Relaxed point defects in MgGeSb2 (I-42d)

Each is one defect in a periodic cell, named by the atoms that it adds and removes. Nearby atoms may have rearranged, and its site needn't be the most stable one. Unless it was free, the lattice is the bulk crystal's, which may come from another functional.

One Sb vacancy (Ge12Mg12Sb23, charge -3), loosely relaxed in r2SCAN+rVV10:
47
Lattice="-9.6144 3.2048 -6.0446 -3.2048 9.6144 6.0446 3.2048 9.6144 -6.0446" pbc="T T T"
Ge -3.914 13.061 -9.354
Mg -6.471 9.721 -9.258
Sb -7.853 14.268 -7.754
Sb -7.982 7.989 -7.666
Sb -4.878 11.282 -7.581
Mg -3.192 9.597 -6.086
Ge -6.495 12.715 -6.054
Ge -6.298 19.175 -5.967
Ge -6.85 6.347 -5.862
Mg -8.947 3.607 -5.501
Sb 1.519 8.173 -4.814
Sb -5.054 8.019 -4.635
Sb -1.425 11.248 -4.62
Sb -5.006 14.404 -4.603
Sb -7.904 17.584 -4.566
Sb -8.004 11.23 -4.425
Mg -9.218 6.261 -3.282
Ge 0.014 9.591 -3.137
Mg -3.231 12.81 -3.102
Mg -3.395 6.415 -2.999
Ge -6.394 9.631 -3.018
Ge -6.516 15.948 -2.995
Mg -9.7 12.848 -2.852
Sb -4.883 4.328 -1.78
Sb -1.63 8.156 -1.565
Sb -1.588 14.53 -1.584
Sb -4.805 17.443 -1.575
Sb -7.888 8.046 -1.491
Sb -4.855 11.164 -1.449
Sb -1.273 1.542 -1.332
Sb -8.171 14.622 -1.299
Sb -11.216 11.139 -1.175
Mg 0.077 12.763 -0.155
Ge -3.052 3.194 -0.113
Mg -6.21 6.196 -0.121
Mg -0.017 6.403 -0.028
Ge -3.198 9.646 -0.009
Ge -3.205 15.98 -0.032
Mg -6.565 12.81 0.161
Sb -4.639 7.951 1.479
Sb -1.684 11.255 1.495
Sb -1.612 4.75 1.589
Sb -4.723 14.45 1.564
Sb -8.364 11.328 1.786
Ge -3.203 12.834 3.043
Ge -3.067 6.456 3.104
Mg -6.301 9.654 3.1

One Sb vacancy (Ge12Mg12Sb23, charge +1), loosely relaxed in r2SCAN+rVV10:
47
Lattice="-9.6144 3.2048 -6.0446 -3.2048 9.6144 6.0446 3.2048 9.6144 -6.0446" pbc="T T T"
Mg -6.407 9.596 -9.059
Ge -3.324 12.721 -9.045
Sb -7.786 14.346 -7.779
Sb -8.048 7.897 -7.577
Sb -4.834 11.266 -7.445
Mg -9.501 15.966 -6.167
Mg -3.147 9.463 -5.956
Ge -6.438 12.81 -6.028
Mg -3.197 15.972 -6.02
Ge -6.366 19.118 -6.038
Mg -9.346 3.367 -5.849
Ge -6.914 6.227 -5.798
Sb -5.186 7.954 -4.634
Sb 1.54 8.093 -4.551
Sb -1.466 11.245 -4.563
Sb -7.973 11.243 -4.536
Sb -5.048 14.45 -4.471
Sb -7.916 17.594 -4.523
Mg -9.221 6.273 -3.461
Mg -3.292 6.456 -3.104
Ge -6.426 9.655 -3.05
Mg -3.214 12.861 -3.056
Ge 0.044 9.647 -3.05
Mg -9.63 12.873 -3
Ge -6.557 15.989 -2.901
Sb -4.846 4.621 -1.585
Sb -7.979 8.063 -1.601
Sb -1.648 8.2 -1.596
Sb -4.834 11.134 -1.523
Sb -1.559 14.543 -1.526
Sb -4.792 17.46 -1.536
Sb -1.474 1.729 -1.433
Sb -11.132 11.103 -1.406
Sb -8.237 14.579 -1.282
Mg -0.046 6.441 -0.084
Ge -3.16 3.211 -0.009
Ge -3.212 9.659 -0.032
Mg -6.446 12.851 0.02
Ge -3.131 16.035 -0.016
Sb -1.686 4.812 1.527
Sb -4.628 8.004 1.496
Sb -8.171 11.199 1.544
Sb -1.71 11.253 1.462
Sb -4.671 14.483 1.493
Ge -3.195 12.853 2.977
Ge -3.144 6.453 3.092
Mg -6.327 9.611 3.073

One Sb vacancy (Ge12Mg12Sb23, charge -1), relaxed in r2SCAN+rVV10:
47
Lattice="-9.6144 3.2048 -6.0446 -3.2048 9.6144 6.0446 3.2048 9.6144 -6.0446" pbc="T T T"
Ge -3.61 12.842 -9.251
Mg -6.457 9.763 -9.227
Mg -6.561 16.13 -9.006
Sb -7.979 7.93 -7.726
Sb -7.975 14.195 -7.593
Sb -4.792 11.205 -7.498
Ge -6.855 6.162 -6.075
Ge -0.06 12.723 -6.07
Mg -9.561 15.98 -6.052
Mg -3.26 9.411 -5.972
Ge -6.407 12.703 -6.044
Mg -8.62 3.812 -5.562
Sb 1.592 8.302 -4.768
Sb -5.194 7.787 -4.638
Sb -4.981 14.415 -4.569
Sb -7.958 11.177 -4.522
Sb -1.567 11.179 -4.505
Sb -7.873 17.646 -4.537
Mg -3.303 6.382 -3.112
Ge -6.406 9.569 -3.094
Ge -0.024 9.574 -3.088
Mg -9.622 12.835 -3.012
Mg -3.261 12.856 -3
Ge -6.455 16.003 -3.017
Sb -4.866 4.495 -1.716
Sb -1.666 8.108 -1.577
Sb -7.921 8.068 -1.535
Sb -4.864 11.074 -1.501
Sb -1.527 14.545 -1.538
Sb -8.101 14.596 -1.458
Sb -4.762 17.463 -1.534
Sb -11.122 11.157 -1.314
Sb -1.322 1.66 -1.222
Mg 0.009 6.378 -0.127
Mg -6.285 6.279 -0.042
Ge -9.49 9.558 0.034
Ge -3.208 9.621 -0.02
Mg -6.498 12.831 0.02
Ge -3.086 16.058 -0.028
Sb -1.795 4.845 1.431
Sb -4.658 14.474 1.443
Sb -4.684 8.035 1.537
Sb -1.763 11.242 1.523
Sb -8.179 11.248 1.653
Ge -3.279 12.855 3.023
Ge -3.139 6.517 3.099
Mg -6.287 9.694 3.182

One Sb vacancy (Ge12Mg12Sb23, charge -2, atomic moments summing to 0.4 μB), relaxed in r2SCAN+rVV10:
47
Lattice="-9.6144 3.2048 -6.0446 -3.2048 9.6144 6.0446 3.2048 9.6144 -6.0446" pbc="T T T"
Mg -6.464 9.776 -9.308
Ge -3.659 12.888 -9.263
Mg -6.604 16.211 -8.972
Sb -7.977 7.969 -7.764
Sb -7.984 14.18 -7.645
Sb -4.842 11.218 -7.535
Ge -6.784 6.27 -6.088
Ge 0.042 12.688 -6.117
Mg -9.569 15.971 -6.107
Mg -3.242 9.472 -6.019
Ge -6.45 12.705 -6.045
Mg -8.455 3.985 -5.528
Sb 1.553 8.267 -4.865
Sb -5.131 7.864 -4.63
Sb -1.522 11.187 -4.551
Sb -4.969 14.4 -4.606
Sb -7.872 17.614 -4.557
Sb -7.993 11.194 -4.478
Mg -3.333 6.358 -3.072
Ge -0.032 9.53 -3.133
Ge -6.414 9.584 -3.075
Mg -3.241 12.83 -3.046
Ge -6.444 15.977 -3.038
Mg -9.702 12.799 -2.906
Sb -4.856 4.414 -1.716
Sb -1.659 8.091 -1.57
Sb -1.55 14.54 -1.568
Sb -7.928 8.087 -1.497
Sb -4.86 11.095 -1.5
Sb -8.094 14.595 -1.461
Sb -4.773 17.433 -1.537
Sb -1.22 1.538 -1.213
Sb -11.227 11.207 -1.126
Mg -6.252 6.254 -0.084
Mg 0.015 6.363 -0.094
Ge -3.211 9.613 -0.026
Ge -3.14 15.99 -0.018
Ge -9.498 9.593 0.075
Mg -6.528 12.806 0.052
Sb -1.83 4.877 1.438
Sb -4.706 8.026 1.513
Sb -1.728 11.219 1.507
Sb -4.69 14.42 1.492
Sb -8.205 11.255 1.73
Ge -3.253 12.803 3.033
Ge -3.129 6.553 3.117
Mg -6.271 9.673 3.198

One Mg vacancy (Ge12Mg11Sb24, charge -2), loosely relaxed in r2SCAN+rVV10:
47
Lattice="-9.6144 3.2048 -6.0446 -3.2048 9.6144 6.0446 3.2048 9.6144 -6.0446" pbc="T T T"
Mg -6.461 9.783 -9.282
Sb -7.986 7.972 -7.692
Sb -4.846 11.346 -7.588
Sb -8.016 14.301 -7.616
Ge -6.499 6.437 -6.11
Mg -3.229 9.596 -6.08
Ge -6.477 12.807 -6.062
Ge 0.013 12.753 -6.053
Mg -9.599 16.025 -6.063
Sb -8.032 4.578 -4.91
Sb 1.589 8.287 -4.862
Sb -4.965 14.419 -4.573
Sb -4.99 7.993 -4.549
Sb -7.957 11.235 -4.462
Sb -1.522 11.214 -4.515
Sb -7.863 17.648 -4.535
Mg -9.554 6.281 -3.222
Ge -6.474 3.252 -3.108
Ge 0.018 9.571 -3.106
Mg -3.219 6.408 -3.034
Ge -6.433 9.603 -3.023
Mg -3.269 12.814 -3.021
Ge -6.417 16.011 -3.034
Mg -9.768 12.763 -2.851
Sb -8.04 8.081 -1.569
Sb -1.604 14.529 -1.557
Sb -4.794 4.628 -1.535
Sb -1.597 8.138 -1.524
Sb -4.842 11.071 -1.46
Sb -8.044 14.566 -1.506
Sb -4.777 17.459 -1.506
Sb -1.297 1.624 -1.154
Sb -11.413 11.18 -1.15
Mg -6.369 6.415 -0.009
Mg 0.002 6.381 -0.009
Ge -9.563 9.631 0.011
Ge -3.188 9.606 0.02
Ge -3.12 16.038 0.004
Mg -6.441 12.851 0.064
Sb -1.753 4.795 1.518
Sb -1.714 11.227 1.54
Sb -4.629 14.448 1.528
Sb -4.656 8.008 1.572
Sb -8.071 11.174 1.642
Ge -3.123 6.44 3.097
Ge -3.244 12.786 3.072
Mg -6.226 9.668 3.232

One Mg vacancy (Ge12Mg11Sb24, charge -1, atomic moments summing to 0.5 μB), loosely relaxed in r2SCAN+rVV10:
47
Lattice="-9.6144 3.2048 -6.0446 -3.2048 9.6144 6.0446 3.2048 9.6144 -6.0446" pbc="T T T"
Mg -6.462 9.785 -9.303
Sb -7.971 7.972 -7.691
Sb -4.873 11.353 -7.594
Sb -7.998 14.307 -7.618
Ge -6.489 6.432 -6.094
Mg -9.604 9.585 -6.055
Mg -3.235 9.594 -6.093
Ge -6.482 12.81 -6.038
Ge 0.004 12.768 -6.016
Sb -8.036 4.541 -4.964
Sb 1.593 8.342 -4.907
Sb -4.989 8.006 -4.55
Sb -4.957 14.419 -4.575
Sb -7.957 11.226 -4.459
Sb -1.512 11.188 -4.521
Sb -7.861 17.634 -4.538
Mg -9.541 6.273 -3.236
Ge -6.49 3.253 -3.087
Ge 0.033 9.563 -3.073
Mg -3.212 6.418 -3.036
Ge -6.431 9.605 -3.009
Mg -3.269 12.805 -3.027
Ge -6.409 16.003 -3.025
Mg -9.763 12.763 -2.858
Sb -8.047 8.083 -1.574
Sb -1.614 14.528 -1.566
Sb -4.788 4.633 -1.543
Sb -1.599 8.137 -1.516
Sb -4.831 11.067 -1.462
Sb -8.044 14.566 -1.511
Sb -4.775 17.457 -1.508
Sb -1.346 1.612 -1.163
Sb -11.405 11.199 -1.143
Mg -6.375 6.417 -0.01
Ge -9.566 9.624 0.027
Ge -3.189 9.606 0.034
Mg 0.011 12.822 -0.026
Ge -3.114 16.035 0.024
Mg -6.431 12.852 0.053
Sb -1.75 4.812 1.528
Sb -1.712 11.231 1.538
Sb -4.629 14.439 1.538
Sb -4.658 8 1.564
Sb -8.087 11.194 1.627
Ge -3.131 6.45 3.119
Ge -3.226 12.775 3.098
Mg -6.243 9.654 3.21

One Ge vacancy (Ge11Mg12Sb24, charge -4), loosely relaxed in r2SCAN+rVV10:
47
Lattice="-9.6144 3.2048 -6.0446 -3.2048 9.6144 6.0446 3.2048 9.6144 -6.0446" pbc="T T T"
Mg -6.347 12.768 -11.997
Ge -3.132 12.64 -8.978
Mg -6.32 9.843 -8.755
Mg -6.525 15.796 -8.76
Sb -8.032 7.905 -7.494
Sb -4.938 11.751 -7.224
Sb -7.939 14.042 -7.081
Mg -3.412 9.689 -6.137
Mg -9.556 16.139 -6.141
Ge -6.469 6.311 -6.034
Ge 0.02 12.79 -6.02
Ge -6.371 19.205 -6.017
Mg -9.621 9.685 -5.907
Mg -3.224 15.863 -5.901
Sb -7.567 11.301 -4.908
Sb -5.336 14.329 -4.891
Sb -1.548 11.2 -4.575
Sb -4.976 7.936 -4.543
Sb -7.844 4.733 -4.363
Sb 1.448 8.074 -4.368
Sb -7.965 17.788 -4.401
Mg -9.448 12.689 -3.338
Mg -3.396 12.981 -3.342
Ge -6.603 9.536 -3.155
Mg -3.18 6.39 -3.065
Ge -6.362 16.048 -3.123
Mg -3.173 19.203 -3.008
Ge -0.003 9.806 -2.878
Sb -4.839 11.031 -1.743
Sb -11.102 11.126 -1.553
Sb -8.057 14.559 -1.643
Sb -1.706 14.594 -1.602
Sb -1.54 1.701 -1.474
Sb -4.744 4.663 -1.517
Sb -1.617 8.132 -1.539
Sb -4.866 17.561 -1.458
Sb -7.997 8.017 -1.419
Mg -6.364 12.829 -0.204
Ge -3.243 9.655 -0.107
Ge -3.196 16.113 0.034
Sb -8.002 11.225 1.432
Sb -1.695 11.234 1.416
Sb -4.641 7.999 1.48
Sb -4.66 14.379 1.46
Sb -1.661 4.708 1.619
Ge -3.154 6.413 3.023
Ge -3.152 12.795 3.006

One Ge vacancy (Ge11Mg12Sb24, charge -3, atomic moments summing to 0.5 μB), loosely relaxed in r2SCAN+rVV10:
47
Lattice="-9.6144 3.2048 -6.0446 -3.2048 9.6144 6.0446 3.2048 9.6144 -6.0446" pbc="T T T"
Mg -6.344 12.781 -12.035
Ge -3.24 12.657 -8.962
Mg -6.376 9.771 -8.827
Mg -6.485 15.872 -8.818
Sb -8.051 7.888 -7.503
Sb -5.128 11.729 -7.211
Sb -7.724 14.001 -7.092
Mg -3.398 9.719 -6.082
Mg -9.534 16.082 -6.127
Ge -6.46 6.324 -6.048
Ge 0.019 12.799 -6.04
Mg -9.617 9.667 -5.904
Mg -3.213 15.879 -5.882
Sb -7.576 11.262 -4.866
Sb -5.331 14.391 -4.821
Sb -4.975 7.95 -4.544
Sb -1.504 11.214 -4.549
Sb -7.872 4.77 -4.402
Sb 1.46 8.05 -4.433
Sb -7.952 17.759 -4.442
Mg -9.441 12.696 -3.317
Mg -3.387 12.971 -3.317
Ge -6.574 9.532 -3.119
Ge -6.371 16.085 -3.082
Mg -3.192 6.382 -3.045
Ge 0.081 9.757 -2.881
Sb -4.825 11.033 -1.72
Sb -11.098 11.126 -1.561
Sb -8.046 14.563 -1.633
Sb -1.683 14.575 -1.602
Sb -1.547 1.704 -1.5
Sb -4.795 4.649 -1.515
Sb -1.584 8.127 -1.547
Sb -4.857 17.592 -1.457
Sb -7.978 8.033 -1.403
Mg -6.384 12.813 -0.183
Ge -3.221 9.637 -0.114
Ge -9.577 9.602 0.018
Ge -3.209 16.088 0.019
Sb -1.692 11.211 1.416
Sb -4.635 8.014 1.479
Sb -8.068 11.251 1.462
Sb -4.677 14.38 1.46
Sb -1.689 4.728 1.605
Ge -3.161 6.426 3.025
Mg -6.388 9.612 3.008
Ge -3.161 12.795 2.986

One interstitial Sb atom (Ge12Mg12Sb25, charge +1), loosely relaxed in r2SCAN+rVV10:
49
Lattice="-9.6144 3.2048 -6.0446 -3.2048 9.6144 6.0446 3.2048 9.6144 -6.0446" pbc="T T T"
Sb -6.781 14.603 -10.103
Mg -6.367 9.506 -9.387
Sb -4.797 11.299 -7.832
Mg -7.157 16.739 -7.848
Sb -7.932 7.925 -7.685
Sb -8.111 13.985 -7.562
Mg -3.101 9.703 -6.298
Ge -6.336 6.462 -6.167
Ge -6.304 12.65 -6.133
Mg -9.574 9.439 -5.982
Ge 0.204 12.785 -5.875
Mg -9.596 22.175 -5.918
Sb -7.71 17.585 -4.866
Sb -4.705 8.03 -4.761
Sb 1.297 7.828 -4.665
Sb -4.904 14.366 -4.665
Sb -7.791 11.113 -4.599
Sb -1.412 11.141 -4.574
Sb -7.279 5.595 -3.774
Ge -6.201 9.547 -3.209
Mg -9.556 12.765 -3.161
Mg -3.109 12.832 -3.156
Ge -6.43 15.937 -3.198
Ge -0.165 9.345 -3.065
Ge -6.252 3.255 -2.989
Mg -3.26 6.326 -3.046
Mg -3.176 19.393 -2.75
Sb -4.708 11.079 -1.667
Sb -4.835 17.4 -1.661
Sb -7.764 8.079 -1.627
Sb -8.013 14.494 -1.622
Sb -1.619 14.65 -1.631
Sb -11.068 11.133 -1.472
Sb -1.335 1.76 -1.361
Sb -1.682 7.949 -1.401
Sb -4.654 4.58 -1.327
Mg -6.349 12.763 -0.169
Ge -3.245 9.608 -0.063
Ge -9.287 9.7 -0.087
Mg -0.14 12.834 -0.132
Ge -3.38 15.867 -0.092
Mg -6.264 6.408 0.056
Sb -1.701 11.163 1.422
Sb -4.753 14.29 1.511
Sb -4.821 8.26 1.574
Sb -7.97 11.3 1.567
Sb -1.728 4.868 1.825
Ge -3.12 12.793 2.948
Ge -3.279 6.67 2.987

One interstitial Sb atom (Ge12Mg12Sb25, charge +3), loosely relaxed in r2SCAN+rVV10:
49
Lattice="-9.6144 3.2048 -6.0446 -3.2048 9.6144 6.0446 3.2048 9.6144 -6.0446" pbc="T T T"
Sb -7.141 14.81 -10.208
Mg -6.252 9.593 -9.251
Mg -7.42 17.028 -7.763
Sb -7.896 7.904 -7.744
Sb -4.766 11.344 -7.645
Sb -8.145 14.172 -7.435
Ge -6.337 6.478 -6.198
Mg -9.432 9.577 -6.146
Mg -3.172 9.596 -6.137
Ge -6.293 12.792 -6.069
Ge -0.127 12.817 -6.103
Mg -9.72 16.052 -5.822
Sb -7.633 4.542 -4.865
Sb -7.635 17.658 -4.699
Sb -4.861 7.973 -4.62
Sb -7.779 11.185 -4.592
Sb 1.465 7.964 -4.522
Sb -1.486 11.17 -4.523
Sb -4.818 14.361 -4.541
Mg -3.148 6.34 -3.157
Ge -6.314 9.558 -3.128
Mg -9.479 12.805 -3.11
Ge -6.294 15.995 -3.117
Ge -6.317 3.214 -2.98
Ge -0.101 9.483 -3.012
Mg -3.162 12.753 -2.954
Ge 0.161 15.956 -2.916
Sb -7.927 8.124 -1.597
Sb -7.946 14.583 -1.618
Sb -4.74 17.495 -1.583
Sb -4.801 4.783 -1.535
Sb -1.645 7.991 -1.485
Sb -4.793 10.986 -1.506
Sb -10.986 11.062 -1.509
Sb -1.536 14.52 -1.482
Sb -1.469 1.861 -1.418
Mg -0.051 18.977 -0.184
Mg -6.364 12.842 -0.123
Ge -3.185 16.031 -0.052
Mg -6.375 6.45 0.048
Ge -3.195 9.519 -0.02
Ge -9.27 9.741 0.025
Sb -1.683 4.758 1.382
Sb -4.613 14.373 1.403
Sb -1.746 11.083 1.531
Sb -4.536 7.919 1.599
Sb -7.912 11.326 1.634
Ge -3.138 12.821 2.927
Mg -6.204 9.612 3.128

One interstitial Sb atom (Ge12Mg12Sb25, charge -1), loosely relaxed in r2SCAN+rVV10:
49
Lattice="-9.6144 3.2048 -6.0446 -3.2048 9.6144 6.0446 3.2048 9.6144 -6.0446" pbc="T T T"
Mg -6.399 12.84 -12.024
Mg -6.361 9.457 -8.885
Ge -3.251 12.667 -8.916
Mg -6.527 16.124 -8.856
Sb -8.079 14.21 -7.533
Sb -4.757 11.161 -7.35
Sb -8.025 7.811 -7.342
Sb -4.294 6.266 -6.174
Ge 0.023 12.692 -6.05
Ge -6.311 12.871 -6.091
Mg -9.56 16.019 -5.999
Ge -6.617 19.269 -5.963
Mg -3.341 9.141 -5.863
Ge -6.738 6.595 -5.391
Sb -4.496 14.554 -5.081
Sb -7.962 11.347 -4.685
Sb -1.522 11.051 -4.586
Sb 1.626 7.925 -4.461
Sb -7.815 17.526 -4.4
Sb -8.081 4.707 -4.149
Sb -5.31 8.223 -3.803
Ge -5.876 16.016 -3.355
Mg -3.231 6.369 -3.322
Mg -3.243 12.849 -3.17
Ge 0.013 9.509 -3.07
Mg -9.626 12.857 -3.023
Ge -6.67 10.148 -2.752
Sb -7.223 14.055 -2.212
Sb -4.605 4.512 -1.696
Sb -1.714 8.107 -1.627
Sb -1.51 14.471 -1.6
Sb -1.57 1.644 -1.543
Sb -11.282 11.128 -1.543
Sb -4.572 17.537 -1.532
Sb -8.134 8.392 -1.442
Sb -4.898 11.485 -1.264
Mg -6.062 6.663 -0.728
Mg -0.096 6.441 -0.098
Ge -3.23 9.683 -0.116
Ge -3.001 15.989 -0.048
Mg -6.496 13.139 0.436
Sb -4.67 7.985 1.342
Sb -1.716 4.769 1.471
Sb -1.694 11.189 1.491
Sb -8.263 11.252 1.482
Sb -4.381 14.479 1.653
Mg -6.356 9.652 2.825
Ge -3.212 6.408 2.92
Ge -3.064 12.74 3.112

One interstitial Sb atom (Ge12Mg12Sb25, charge +2, atomic moments summing to 0.5 μB), loosely relaxed in r2SCAN+rVV10:
49
Lattice="-9.6144 3.2048 -6.0446 -3.2048 9.6144 6.0446 3.2048 9.6144 -6.0446" pbc="T T T"
Sb -6.916 14.79 -10.223
Mg -6.278 9.576 -9.223
Mg -7.447 17.081 -7.796
Sb -7.929 7.916 -7.685
Sb -4.731 11.306 -7.641
Sb -8.031 14.165 -7.511
Ge -6.318 6.469 -6.194
Mg -9.532 9.55 -6.084
Mg -3.15 9.572 -6.106
Ge -6.271 12.763 -6.079
Ge -0.015 12.843 -6.013
Sb -7.478 4.409 -4.929
Sb -7.675 17.638 -4.698
Sb -4.87 7.978 -4.598
Sb -7.806 11.19 -4.619
Sb -4.809 14.379 -4.583
Sb 1.42 7.903 -4.518
Sb -1.445 11.167 -4.539
Mg -3.146 6.36 -3.121
Ge -6.347 9.576 -3.139
Mg -9.518 12.803 -3.118
Ge -6.292 15.989 -3.136
Ge -0.074 9.495 -3.005
Mg -3.131 12.781 -3.013
Ge -6.253 3.184 -2.946
Mg -3.061 19.298 -2.803
Sb -7.927 8.107 -1.612
Sb -4.796 11.045 -1.583
Sb -7.949 14.582 -1.649
Sb -4.745 17.447 -1.551
Sb -4.731 4.742 -1.479
Sb -1.651 8.038 -1.465
Sb -11.043 11.053 -1.542
Sb -1.518 14.547 -1.533
Sb -1.409 1.848 -1.356
Mg -6.389 12.822 -0.132
Mg -0.057 18.923 -0.105
Mg -6.354 6.457 0.004
Ge -3.254 9.575 -0.045
Ge -9.311 9.71 0.001
Ge -3.205 15.944 -0.035
Mg -0.073 12.794 0.113
Sb -4.662 14.338 1.441
Sb -1.752 11.113 1.492
Sb -1.708 4.826 1.569
Sb -4.725 8.103 1.573
Sb -7.913 11.275 1.621
Ge -3.134 12.814 2.947
Ge -3.193 6.488 3

One interstitial Mg atom (Ge12Mg13Sb24, charge +2), relaxed in r2SCAN+rVV10:
49
Lattice="-9.6144 3.2048 -6.0446 -3.2048 9.6144 6.0446 3.2048 9.6144 -6.0446" pbc="T T T"
Mg -6.368 12.793 -12.053
Mg -6.257 9.755 -8.897
Sb -7.885 14.169 -7.671
Sb -8.04 7.873 -7.553
Sb -4.676 11.435 -7.449
Mg -9.483 15.875 -6.279
Ge -6.4 6.404 -6.063
Ge -6.473 19.255 -6.061
Mg -9.625 9.644 -6.014
Mg -3.192 9.603 -5.958
Ge -6.369 12.821 -6
Ge -0.028 12.834 -6.008
Sb 1.456 7.909 -4.594
Sb -7.994 17.62 -4.571
Sb -7.877 4.832 -4.529
Sb -4.984 8.022 -4.519
Sb -7.867 11.226 -4.527
Sb -1.423 11.179 -4.486
Sb -4.942 14.48 -4.528
Mg -3.242 12.779 -3.06
Mg -9.589 12.853 -3.057
Ge -6.492 16.009 -3.052
Ge -6.378 3.265 -3.025
Mg -9.572 6.452 -3.031
Mg -3.229 6.458 -3.01
Ge 0.025 9.524 -3.029
Ge -6.448 9.608 -3.004
Sb -1.635 14.559 -1.557
Sb -4.9 17.555 -1.598
Sb -4.783 4.703 -1.487
Sb -1.603 8.143 -1.491
Sb -8.035 8.158 -1.458
Sb -11.213 11.122 -1.548
Sb -4.833 11.085 -1.519
Sb -8.014 14.537 -1.49
Sb -1.676 1.669 -1.41
Ge -3.339 16.038 -0.114
Mg -6.389 6.448 0.007
Ge -3.195 9.659 -0.038
Mg -6.451 12.76 0.014
Sb -1.727 4.8 1.528
Sb -4.626 8.041 1.504
Sb -8.206 11.193 1.542
Sb -1.736 11.286 1.51
Sb -4.745 14.406 1.528
Mg -1.533 14.408 1.495
Ge -3.174 6.429 3.003
Mg -6.395 9.618 2.968
Ge -3.31 12.747 3.097

One interstitial Ge atom (Ge13Mg12Sb24, charge +2), loosely relaxed in r2SCAN+rVV10:
49
Lattice="-9.6144 3.2048 -6.0446 -3.2048 9.6144 6.0446 3.2048 9.6144 -6.0446" pbc="T T T"
Mg -6.247 9.733 -8.877
Sb -7.845 14.187 -7.647
Sb -8.069 7.868 -7.527
Sb -4.628 11.415 -7.454
Ge -6.401 6.419 -6.045
Mg -9.609 9.7 -6.002
Ge -6.296 12.837 -6.01
Ge -0.024 12.797 -6.047
Mg -3.149 9.62 -5.902
Sb 1.493 7.936 -4.613
Sb -7.96 17.606 -4.626
Sb -7.887 4.825 -4.544
Sb -4.976 8.03 -4.507
Sb -7.823 11.27 -4.542
Sb -4.898 14.518 -4.518
Sb -1.386 11.198 -4.432
Ge -6.373 3.25 -3.062
Mg -9.589 6.468 -3.072
Mg -9.526 12.889 -3.05
Mg -3.195 6.449 -3.035
Ge 0.078 9.53 -3.002
Ge -6.437 9.634 -3.013
Mg -3.195 12.831 -3.015
Ge -6.464 16.042 -3.043
Sb -11.205 11.132 -1.642
Sb -4.888 17.629 -1.612
Sb -1.695 1.634 -1.471
Sb -4.76 4.679 -1.537
Sb -8.038 8.165 -1.5
Sb -1.592 8.155 -1.505
Sb -4.814 11.106 -1.532
Sb -7.983 14.583 -1.471
Sb -1.575 14.615 -1.537
Mg 0.093 12.637 -0.216
Ge -3.311 16.106 -0.151
Mg -6.373 6.441 -0.066
Ge -9.687 9.671 -0.089
Ge -3.185 9.671 -0.052
Mg -12.752 12.801 -0.037
Mg -6.391 12.815 0.003
Sb -4.64 8.045 1.445
Sb -8.212 11.235 1.44
Sb -1.721 4.798 1.45
Sb -1.725 11.271 1.525
Sb -4.649 14.454 1.499
Ge -1.348 14.481 1.511
Ge -3.169 6.426 2.922
Mg -6.428 9.644 2.867
Ge -3.3 12.75 3.089

One interstitial Ge atom (Ge13Mg12Sb24, charge +1, atomic moments summing to 0.5 μB), relaxed in r2SCAN+rVV10:
49
Lattice="-9.6144 3.2048 -6.0446 -3.2048 9.6144 6.0446 3.2048 9.6144 -6.0446" pbc="T T T"
Mg -6.333 9.627 -8.979
Sb -4.762 11.406 -7.559
Sb -7.966 14.259 -7.591
Sb -8.129 7.776 -7.512
Ge -6.342 6.43 -6.063
Mg -9.599 9.666 -6.004
Mg -3.187 9.685 -6.026
Ge -0.015 12.75 -5.977
Ge -6.343 12.866 -6.048
Mg -9.429 22.304 -5.937
Sb -7.926 17.66 -4.679
Sb 1.417 7.928 -4.629
Sb -7.796 11.239 -4.553
Sb -4.88 14.491 -4.555
Sb -7.818 4.852 -4.521
Sb -4.874 8.026 -4.535
Sb -1.469 11.198 -4.415
Ge -6.455 16.077 -3.156
Ge -6.355 3.213 -3.066
Mg -9.491 12.879 -3.057
Mg -9.586 6.43 -3.034
Mg -3.147 6.412 -3.024
Ge 0.044 9.548 -3.012
Ge -6.354 9.624 -3.034
Mg -3.227 12.843 -2.982
Sb -4.952 17.765 -1.814
Sb -11.138 11.105 -1.625
Sb -4.708 4.614 -1.54
Sb -7.956 8.141 -1.543
Sb -1.583 8.148 -1.49
Sb -4.802 11.105 -1.475
Sb -7.918 14.607 -1.517
Sb -1.679 14.701 -1.537
Sb -1.717 1.42 -1.242
Ge -3.461 16.261 -0.258
Mg -0.012 12.787 -0.154
Mg -6.318 6.407 -0.078
Ge -9.569 9.645 -0.097
Ge -3.145 9.671 -0.018
Mg -6.277 12.952 0.023
Sb -4.612 8.033 1.449
Sb -8.131 11.327 1.362
Sb -1.708 4.785 1.491
Ge -1.661 14.49 1.535
Sb -1.744 11.282 1.589
Sb -4.483 14.473 1.578
Mg -6.367 9.723 2.803
Ge -3.162 6.422 2.961
Ge -3.423 12.556 3.246

Sb in place of one Mg atom (Ge12Mg11Sb25, charge +1), relaxed in r2SCAN+rVV10:
48
Lattice="-9.6144 3.2048 -6.0446 -3.2048 9.6144 6.0446 3.2048 9.6144 -6.0446" pbc="T T T"
Ge -3.274 12.743 -9.133
Mg -6.57 16.018 -9.117
Mg -6.254 9.592 -9.04
Sb -8.009 7.9 -7.643
Sb -4.786 11.351 -7.48
Sb -8.035 14.321 -7.447
Ge -6.512 6.338 -6.147
Ge -0.273 13.047 -6.082
Mg -3.218 9.55 -6.006
Ge -6.428 12.8 -6.003
Mg -3.185 16.024 -5.866
Mg -9.655 16.055 -5.942
Sb -8.042 4.713 -4.597
Sb -5.045 7.935 -4.612
Sb -1.525 11.26 -4.551
Sb -7.918 11.171 -4.527
Sb -4.944 14.369 -4.458
Sb -7.791 17.6 -4.524
Sb 1.484 7.981 -4.402
Mg -3.218 6.451 -3.1
Mg -9.59 12.86 -3.066
Ge -6.42 9.559 -3.05
Ge 0.01 9.737 -3.03
Ge -6.376 16.011 -2.986
Mg -3.191 12.813 -2.929
Sb -5.013 4.835 -1.656
Sb -7.902 7.932 -1.583
Sb -1.588 8.167 -1.585
Sb -10.879 10.896 -1.487
Sb -4.831 11.03 -1.508
Sb -8.001 14.536 -1.509
Sb -1.536 14.593 -1.493
Sb -4.774 17.54 -1.523
Sb -1.753 2.016 -1.384
Mg -0.01 6.406 -0.072
Ge -9.375 9.41 0.018
Ge -3.197 9.594 -0.018
Mg -6.388 12.82 -0.016
Ge -3.166 16.069 -0.044
Sb -1.814 4.857 1.441
Sb -8.08 11.198 1.513
Sb -1.796 11.217 1.545
Sb -4.658 14.475 1.46
Sb -4.618 8.061 1.605
Ge -3.263 12.858 3
Ge -3.114 6.452 3.063
Mg -6.322 9.712 3.108
Sb -3.269 9.453 5.762
